Relaxed structures: F-43m InSb(110) on F-43m YNiBi(110)

3 cells of InSb(110) on 3 of YNiBi(110), with [1-1-2] along [1-1-2]; the film is strained by −1.5% and −1.5% in the plane and +1.2% along its normal. The learned potential PET-MAD placed the film on the substrate, for up to three pairs of terminations. DFT then relaxed up to 6 Å on each side of the interface, with the rest of the substrate held and the rest of the film rigid, and the same atoms of each slab alone.

The interface (30 Bi, 30 In, 30 Ni, 30 Sb and 30 Y atoms), relaxed in r2SCAN+rVV10:
150
Lattice="4.5449 6.4275 0 -9.0898 6.4275 0 0 0 57.6" pbc="T T F"
Bi -6.817 6.468 6.647
Bi -2.272 6.468 6.647
Bi 2.273 6.468 6.647
Y -2.275 3.206 6.818
Y -6.82 9.633 6.818
Y -2.275 9.633 6.818
Ni -0.003 1.529 6.972
Ni -4.548 7.956 6.972
Ni -0.003 7.956 6.972
Ni -6.818 4.821 9.024
Ni -2.273 4.821 9.024
Ni 2.272 4.821 9.024
Y -4.546 6.426 9.034
Y -0.001 6.426 9.034
Y 4.544 6.426 9.034
Bi -4.548 3.231 9.055
Bi -0.003 3.231 9.055
Bi -4.548 9.659 9.055
Ni 0 1.607 11.332
Y -2.272 3.214 11.332
Y 2.272 3.214 11.332
Bi -6.817 6.428 11.332
Bi -2.273 6.428 11.332
Bi 2.273 6.427 11.332
Ni -4.545 8.034 11.332
Ni 0 8.034 11.332
Y -2.272 9.641 11.332
Y 0 0 13.604
Bi -4.545 3.214 13.604
Bi 0 3.214 13.604
Ni -6.817 4.821 13.604
Ni -2.272 4.821 13.604
Ni 2.272 4.821 13.604
Y -4.545 6.428 13.604
Y 0 6.428 13.604
Bi -4.545 9.641 13.604
Ni 0 1.607 15.877
Y -2.272 3.214 15.877
Y 2.273 3.214 15.877
Bi -6.817 6.428 15.877
Bi -2.273 6.428 15.877
Bi 2.273 6.427 15.877
Ni -4.545 8.034 15.877
Ni 0 8.034 15.877
Y -2.272 9.641 15.877
Y 0 0 18.149
Bi -4.545 3.214 18.149
Bi 0 3.214 18.149
Ni -6.817 4.821 18.149
Ni -2.272 4.821 18.149
Ni 2.272 4.821 18.149
Y -4.545 6.428 18.149
Y 0 6.428 18.149
Bi -4.545 9.641 18.149
Ni 0 1.607 20.421
Y -2.272 3.214 20.421
Y 2.273 3.214 20.421
Bi -6.817 6.428 20.421
Bi -2.273 6.428 20.421
Bi 2.273 6.427 20.421
Ni -4.545 8.034 20.421
Ni 0 8.034 20.421
Y -2.272 9.641 20.421
Y 0.008 0.013 22.697
Bi -4.538 3.215 22.686
Bi -0.024 3.226 22.687
Ni -6.818 4.825 22.69
Ni -2.273 4.832 22.708
Ni 2.277 4.839 22.67
Y -4.538 6.418 22.691
Y -0.007 6.439 22.702
Bi -4.538 9.631 22.679
Y 2.255 3.197 24.883
Bi 2.287 6.443 24.944
Y -2.254 9.641 24.945
Ni -0.011 1.657 24.989
Y -2.305 3.259 25.009
Bi -6.813 6.412 24.979
Bi -2.266 6.448 25.022
Ni -4.549 7.983 24.963
Ni 0.023 8.044 24.963
Ni 2.3 4.886 27.14
Bi -4.63 9.663 27.053
Y 0.021 0.084 27.237
Bi 0.049 3.424 27.184
Ni -2.33 11.267 27.238
Ni -2.268 4.901 27.299
Y -4.601 6.453 27.311
Y 0.124 6.593 27.282
Bi -0.09 9.687 27.317
Sb -2.043 6.587 29.429
In 2.823 5.563 29.528
In -2.815 3.801 29.674
Sb -3.159 11.433 29.652
Sb -0.627 2.018 29.765
In -3.926 8.729 29.807
In -0.654 7.124 31.906
Sb -5.662 7.898 31.934
In 0.976 2.829 31.979
Sb -4.346 3.404 32.006
In -6.47 5.23 32.122
Sb 1.673 5.548 32.057
Sb -0.504 2.387 34.33
In -2.804 3.982 34.33
In 3.255 6.125 34.33
Sb -2.019 6.672 34.33
In -4.319 8.268 34.33
Sb -3.534 10.957 34.33
In 0.983 2.911 36.667
Sb -4.291 3.458 36.667
In -6.592 5.054 36.667
Sb 1.769 5.6 36.667
In -0.532 7.196 36.667
Sb -5.806 7.743 36.667
Sb -0.504 2.387 39.003
In -2.804 3.982 39.003
In 3.255 6.125 39.003
Sb -2.019 6.672 39.003
In -4.319 8.268 39.003
Sb -3.534 10.957 39.003
In 0.983 2.911 41.339
Sb -4.291 3.458 41.34
In -6.592 5.054 41.339
Sb 1.769 5.6 41.34
In -0.532 7.196 41.339
Sb -5.806 7.743 41.34
Sb -0.504 2.387 43.676
In -2.804 3.982 43.676
In 3.255 6.125 43.676
Sb -2.019 6.672 43.676
In -4.319 8.268 43.676
Sb -3.534 10.957 43.676
In 0.983 2.911 46.012
Sb -4.291 3.458 46.013
In -6.592 5.054 46.012
Sb 1.769 5.6 46.013
In -0.532 7.196 46.012
Sb -5.806 7.743 46.013
Sb -0.543 2.363 48.31
Sb -2.058 6.648 48.31
Sb -3.573 10.933 48.31
In -2.858 3.954 48.414
In 3.202 6.097 48.414
In -4.373 8.239 48.414
In 1.437 3.061 50.134
In -6.138 5.204 50.134
In -0.078 7.346 50.134
Sb -4.074 3.523 50.958
Sb 1.986 5.665 50.958
Sb -5.589 7.808 50.958

The strained slab of F-43m InSb(110) alone (30 In and 30 Sb atoms), relaxed in r2SCAN+rVV10:
60
Lattice="4.5449 6.4275 0 -9.0898 6.4275 0 0 0 35.84" pbc="T T F"
Sb -0.287 2.477 7.12
Sb -1.802 6.762 7.12
Sb -3.317 11.047 7.12
In -2.359 4.154 7.955
In 3.701 6.297 7.955
In -3.874 8.439 7.955
In 0.91 2.899 9.663
In -6.665 5.042 9.663
In -0.605 7.184 9.663
Sb -4.342 3.453 9.788
Sb 1.717 5.596 9.788
Sb -5.857 7.738 9.788
Sb -0.506 2.41 12.079
In -2.807 4.006 12.079
In 3.253 6.148 12.079
Sb -2.021 6.695 12.079
In -4.322 8.291 12.079
Sb -3.536 10.98 12.079
In 0.981 2.935 14.415
Sb -4.294 3.482 14.415
In -6.594 5.077 14.415
Sb 1.766 5.624 14.415
In -0.534 7.22 14.415
Sb -5.808 7.766 14.415
Sb -0.506 2.41 16.752
In -2.807 4.006 16.751
In 3.253 6.148 16.751
Sb -2.021 6.695 16.752
In -4.322 8.291 16.751
Sb -3.536 10.98 16.752
In 0.981 2.935 19.088
Sb -4.294 3.482 19.088
In -6.594 5.077 19.088
Sb 1.766 5.624 19.088
In -0.534 7.22 19.088
Sb -5.808 7.766 19.088
Sb -0.506 2.41 21.425
In -2.807 4.006 21.424
In 3.253 6.148 21.424
Sb -2.021 6.695 21.425
In -4.322 8.291 21.424
Sb -3.536 10.98 21.425
In 0.981 2.935 23.761
Sb -4.294 3.482 23.761
In -6.594 5.077 23.761
Sb 1.766 5.624 23.761
In -0.534 7.22 23.761
Sb -5.808 7.766 23.761
Sb -0.545 2.386 26.058
Sb -2.06 6.671 26.058
Sb -3.575 10.956 26.058
In -2.86 3.978 26.162
In 3.2 6.12 26.162
In -4.375 8.263 26.162
In 1.435 3.085 27.883
In -6.14 5.227 27.883
In -0.08 7.37 27.883
Sb -4.076 3.546 28.706
Sb 1.984 5.689 28.706
Sb -5.591 7.831 28.706
